Computed properties of Al2P2SnO8 (P-3)

Al2P2SnO8 was modelled from In2P2ZrO8 (P-3; itself a constructed crystal) by replacing Zr by Sn, then replacing In by Al.

Method
The geometry is from r2SCAN+rVV10 (VASP, 520 eV cutoff) under symmetry constraints. Values from rev-vdW-DF2 (VASP) and BEEF-vdW (VASP) follow a separate relaxation.

Computing times, on virtual CPUs of a shared AMD EPYC server
Method | k-points | One run
r2SCAN+rVV10 (VASP) | 6×6×3 | 5 min on 6 CPUs
rev-vdW-DF2 (VASP) | 6×6×3 | 2.8 min on 6 CPUs
BEEF-vdW (VASP) | 6×6×3 | 4.2 min on 2 CPUs
HSEsol (VASP) | 3×3×1 | 4.2 min on 2 CPUs
HSE06 (VASP) | 3×3×1 | 3.9 min on 2 CPUs
One run is the wall time to compute the 13-atom cell from scratch, at fixed geometry with those k-points, plus any analysis of its bands, orbitals and charges, which differs between methods.

An atom moved by 2.0 Å as the cell relaxed, so its bonds may not be those that it was built with. A machine-learned potential finds that this structure, once disturbed, distorts and gains at least 10 meV per atom. The formation energy's elemental references include orthorhombic P. BEEF-vdW is a GGA with nonlocal correlation for dispersion forces, fitted with surface chemistry in mind.

Structure
Trigonal, P-3 (No. 147), with a = 4.805 Å, c = 10.818 Å
O 2d (2/3, 1/3, 0.2986), 6g (0.3547, 0.3130, 0.1140)
P 2d (2/3, 1/3, 0.1548)
Sn 1a (0, 0, 0)
Al 2d (2/3, 1/3, 0.4546)

Sn has 6 O at 2.03 Å; P has 4 O at 1.52 to 1.56 Å.

Properties
Property | Method and value
Formation energy (eV/atom) | r2SCAN+rVV10 gives −2.004, rev-vdW-DF2 gives −1.892, BEEF-vdW gives −1.808
Volume per atom (Å³) | r2SCAN+rVV10 gives 16.64, rev-vdW-DF2 gives 16.99, BEEF-vdW gives 17.77

It has no band gap in r2SCAN+rVV10.